Relaxed structures: Im-3m Nb(110) on R-3c NdAlO3(11-20)

11 cells of Nb(110) on 2 of NdAlO3(11-20), with [1-13] along [1-10-1]; the film is strained by −2.7% and −3.8% in the plane and +5.4% along its normal. The learned potential PET-MAD placed the film on the substrate, for up to three pairs of terminations. DFT then relaxed up to 6 Å on each side of the interface, with the rest of the substrate held and the rest of the film rigid, and the same atoms of each slab alone.

The interface (Al28Nb55Nd28O84), relaxed in r2SCAN+rVV10:
195
Lattice="5.2762 0 0 -0.1613 14.9795 0 0 0 43.2" pbc="T T F"
O 3.617 0.032 6.805
O 1.613 3.714 6.803
O 3.536 7.522 6.805
O 1.532 11.204 6.803
O -0.058 5.619 7.67
Nd 2.576 5.621 7.726
O -0.139 13.109 7.67
Nd 2.495 13.111 7.726
Nd 2.616 1.874 7.795
Nd 2.535 9.364 7.795
O 5.255 1.87 7.872
Al 0.166 3.769 7.914
Al 4.988 7.466 7.914
O 5.174 9.36 7.872
Al 0.085 11.259 7.914
Al 4.907 14.956 7.914
O 3.823 3.815 8.947
O 3.743 11.305 8.947
O 1.327 7.42 8.955
O 1.247 14.909 8.955
O 1.147 3.821 9.422
O 4.005 7.41 9.422
O 1.067 11.311 9.422
O 3.924 14.9 9.422
O 2.62 1.872 10.376
O 2.539 9.362 10.376
Al 2.63 0.01 10.536
Nd -0.02 1.873 10.513
Al 2.605 3.734 10.535
Nd -0.06 5.619 10.549
Al 2.549 7.5 10.536
Nd -0.101 9.363 10.513
Al 2.525 11.224 10.535
Nd -0.141 13.108 10.549
O 2.576 5.616 10.681
O 2.496 13.106 10.681
O 1.2 0.128 11.756
O 4.035 3.617 11.754
O 1.12 7.618 11.756
O 3.955 11.107 11.754
O 3.832 0.13 12.03
O 1.403 3.613 12.031
O 3.752 7.619 12.03
O 1.322 11.103 12.031
O -0.06 5.617 12.978
O -0.141 13.107 12.978
Al 0 0 13.229
Nd 2.618 1.872 13.229
Al -0.04 3.745 13.229
Nd 2.578 5.617 13.229
Al -0.081 7.49 13.229
Nd 2.537 9.362 13.229
Al -0.121 11.235 13.229
Nd 2.497 13.107 13.229
O -0.02 1.872 13.48
O -0.101 9.362 13.48
O 3.791 3.921 14.433
O 1.365 7.313 14.433
O 3.71 11.411 14.433
O 1.284 14.803 14.433
O 1.152 3.921 14.683
O 4.003 7.313 14.683
O 1.072 11.411 14.683
O 3.922 14.803 14.683
O 2.618 1.872 15.636
O 2.537 9.362 15.636
Al 2.638 0 15.887
Nd -0.02 1.872 15.887
Al 2.598 3.745 15.887
Nd -0.06 5.617 15.887
Al 2.558 7.49 15.887
Nd -0.101 9.362 15.887
Al 2.517 11.235 15.887
Nd -0.141 13.107 15.887
O 2.578 5.617 16.138
O 2.497 13.107 16.138
O 1.193 0.177 17.091
O 4.043 3.568 17.091
O 1.112 7.666 17.091
O 3.963 11.058 17.091
O 3.831 0.177 17.341
O 1.405 3.568 17.341
O 3.75 7.666 17.341
O 1.324 11.058 17.341
O -0.06 5.617 18.295
O -0.141 13.107 18.295
Al 0 0 18.545
Nd 2.618 1.872 18.545
Al -0.04 3.745 18.545
Nd 2.578 5.617 18.545
Al -0.081 7.49 18.545
Nd 2.537 9.362 18.545
Al -0.121 11.235 18.545
Nd 2.497 13.107 18.545
O -0.02 1.872 18.796
O -0.101 9.362 18.796
O 3.758 3.899 19.707
O 1.375 7.338 19.735
O 3.699 11.386 19.735
O 1.317 14.825 19.707
O 1.119 3.888 20.041
O 4.017 7.343 20.018
O 1.057 11.382 20.018
O 3.956 14.836 20.041
O 2.618 1.872 20.984
O 2.537 9.362 20.996
Al 2.624 0.001 21.2
Nd -0.02 1.873 21.19
Al 2.612 3.744 21.2
Nd -0.04 5.651 21.201
Al 2.558 7.486 21.199
Nd -0.101 9.362 21.233
Al 2.517 11.238 21.198
Nd 5.115 13.074 21.201
O 2.559 5.62 21.368
O 2.515 13.104 21.368
O 1.118 0.067 22.313
O 4.118 3.678 22.314
O 1.126 7.643 22.409
O 3.949 11.081 22.408
O 3.759 7.584 22.708
O 1.316 11.141 22.708
O 3.725 0.143 22.764
O 1.511 3.602 22.764
O 0.063 5.623 23.641
O 5.012 13.102 23.641
Al 0.003 0 23.758
Al 5.233 3.745 23.758
Nd 2.648 5.631 23.801
Nd 2.427 13.093 23.801
Al -0.025 7.502 23.904
Nd 2.537 9.362 23.853
Al 5.1 11.223 23.904
O -0.021 1.873 23.979
O -0.101 9.362 24.007
Nd 2.618 1.873 24.05
O 3.873 3.849 24.988
O 1.202 14.875 24.988
O 1.554 7.385 25.093
O 3.521 11.34 25.093
Nb 0.503 5.993 26.599
Nb 4.573 12.733 26.598
Nb 5.171 0.523 26.697
Nb 0.067 3.223 26.698
Nb 3.336 7.298 26.717
Nb 1.74 11.427 26.716
Nb 2.898 4.473 26.78
Nb 1.038 8.72 26.786
Nb 4.038 10.005 26.785
Nb 2.177 14.253 26.78
Nb 2.619 1.873 27.215
Nb 4.437 5.315 29.142
Nb 2.031 6.648 29.145
Nb 3.045 12.078 29.144
Nb 0.639 13.411 29.141
Nb 1.19 1.146 29.237
Nb 4.047 2.601 29.237
Nb 1.55 3.965 29.221
Nb 4.91 8.002 29.154
Nb 2.538 9.363 29.167
Nb 0.165 10.724 29.154
Nb 3.526 14.76 29.221
Nb 5.032 0.512 31.626
Nb 2.619 1.873 31.626
Nb 0.206 3.235 31.626
Nb 3.069 4.597 31.626
Nb 0.656 5.959 31.626
Nb 3.519 7.32 31.626
Nb 1.106 8.682 31.626
Nb 3.97 10.044 31.626
Nb 1.557 11.406 31.626
Nb 4.42 12.768 31.626
Nb 2.007 14.129 31.626
Nb 1.185 1.194 34.075
Nb 4.048 2.556 34.075
Nb 1.635 3.918 34.075
Nb 4.499 5.28 34.075
Nb 2.086 6.641 34.075
Nb 4.949 8.003 34.075
Nb 2.536 9.365 34.075
Nb 0.123 10.727 34.075
Nb 2.986 12.089 34.075
Nb 0.574 13.45 34.075
Nb 3.437 14.812 34.075
Nb 5.027 0.51 36.404
Nb 2.614 1.871 36.404
Nb 0.201 3.233 36.404
Nb 3.064 4.595 36.404
Nb 0.652 5.957 36.404
Nb 3.515 7.318 36.404
Nb 1.102 8.68 36.404
Nb 3.965 10.042 36.404
Nb 1.552 11.404 36.404
Nb 4.415 12.766 36.404
Nb 2.003 14.127 36.404

The strained slab of Im-3m Nb(110) alone (Nb55), relaxed in r2SCAN+rVV10:
55
Lattice="5.2762 0 0 -0.1613 14.9795 0 0 0 23.04" pbc="T T F"
Nb 5.03 0.508 6.717
Nb 2.617 1.87 6.716
Nb 0.205 3.232 6.717
Nb 3.068 4.594 6.717
Nb 0.655 5.955 6.717
Nb 3.518 7.317 6.717
Nb 1.105 8.68 6.717
Nb 3.969 10.041 6.716
Nb 1.556 11.403 6.716
Nb 4.418 12.765 6.717
Nb 2.005 14.126 6.716
Nb 1.188 1.19 9.076
Nb 4.052 2.552 9.077
Nb 1.639 3.914 9.077
Nb 4.502 5.275 9.077
Nb 2.089 6.637 9.077
Nb 4.952 7.999 9.077
Nb 2.539 9.361 9.076
Nb 0.126 10.723 9.077
Nb 2.99 12.084 9.077
Nb 0.576 13.446 9.077
Nb 3.439 14.808 9.077
Nb 5.035 0.51 11.517
Nb 2.622 1.872 11.517
Nb 0.209 3.234 11.517
Nb 3.072 4.596 11.517
Nb 0.66 5.957 11.517
Nb 3.523 7.319 11.517
Nb 1.11 8.681 11.517
Nb 3.973 10.043 11.517
Nb 1.56 11.405 11.517
Nb 4.423 12.766 11.517
Nb 2.01 14.128 11.517
Nb 1.189 1.193 13.966
Nb 4.052 2.555 13.966
Nb 1.639 3.917 13.966
Nb 4.502 5.279 13.966
Nb 2.089 6.64 13.966
Nb 4.952 8.002 13.966
Nb 2.54 9.364 13.966
Nb 0.127 10.726 13.966
Nb 2.99 12.087 13.966
Nb 0.577 13.449 13.966
Nb 3.44 14.811 13.966
Nb 5.031 0.508 16.295
Nb 2.618 1.87 16.295
Nb 0.205 3.232 16.295
Nb 3.068 4.594 16.295
Nb 0.655 5.955 16.295
Nb 3.518 7.317 16.295
Nb 1.105 8.679 16.295
Nb 3.969 10.041 16.295
Nb 1.556 11.403 16.295
Nb 4.419 12.764 16.295
Nb 2.006 14.126 16.295
